Relaxed surfaces of ZrS (P4/nmm)

Miller indices refer to the conventional cell with roughly a = 3.6 Å, c = 5.6 Å. A slab's termination, or an adsorbate's site, needn't be the most stable one. Unless it was free, the lattice is the bulk crystal's, which may come from another functional.

A (001) slab (4 S and 4 Zr atoms), relaxed in RPBE:
8
Lattice="3.6218 0 0 0 3.6218 0 0 0 23.9511" pbc="T T F"
S 2.716 2.716 7.475
Zr 0.905 0.905 8.2
Zr 2.716 2.716 10.209
S 0.905 0.905 10.807
S 2.716 2.716 13.145
Zr 0.905 0.905 13.743
Zr 2.716 2.716 15.751
S 0.905 0.905 16.476

A (001) slab with H added as an adsorbate (1 H, 8 S and 8 Zr atoms), relaxed in RPBE with the first 8 atoms held:
17
Lattice="3.6218 3.6218 0 -3.6218 3.6218 0 0 0 23.9511" pbc="T T F"
S -0.905 2.716 6.225
S 2.716 2.716 6.225
Zr 0.905 0.905 6.95
Zr 0.905 4.527 6.95
Zr -0.905 2.716 8.959
Zr 2.716 2.716 8.959
S 0.905 0.905 9.557
S 0.905 4.527 9.557
S -0.905 2.718 11.941
S 2.716 2.718 11.878
Zr 0.906 0.907 12.615
Zr 0.905 4.529 12.615
Zr -0.905 2.735 14.611
Zr 2.716 2.732 14.867
S 0.905 0.922 15.317
S 0.906 4.544 15.317
H 2.716 2.735 16.719

A (001) slab (8 S and 8 Zr atoms), relaxed in RPBE with the first 8 atoms held:
16
Lattice="3.6218 3.6218 0 -3.6218 3.6218 0 0 0 23.9511" pbc="T T F"
S -0.905 2.716 6.225
S 2.716 2.716 6.225
Zr 0.905 0.905 6.95
Zr 0.905 4.527 6.95
Zr -0.905 2.716 8.959
Zr 2.716 2.716 8.959
S 0.905 0.905 9.557
S 0.905 4.527 9.557
S -0.905 2.716 11.938
S 2.716 2.717 11.938
Zr 0.906 0.906 12.559
Zr 0.905 4.527 12.559
Zr -0.905 2.72 14.567
Zr 2.716 2.721 14.567
S 0.906 0.909 15.285
S 0.905 4.531 15.285
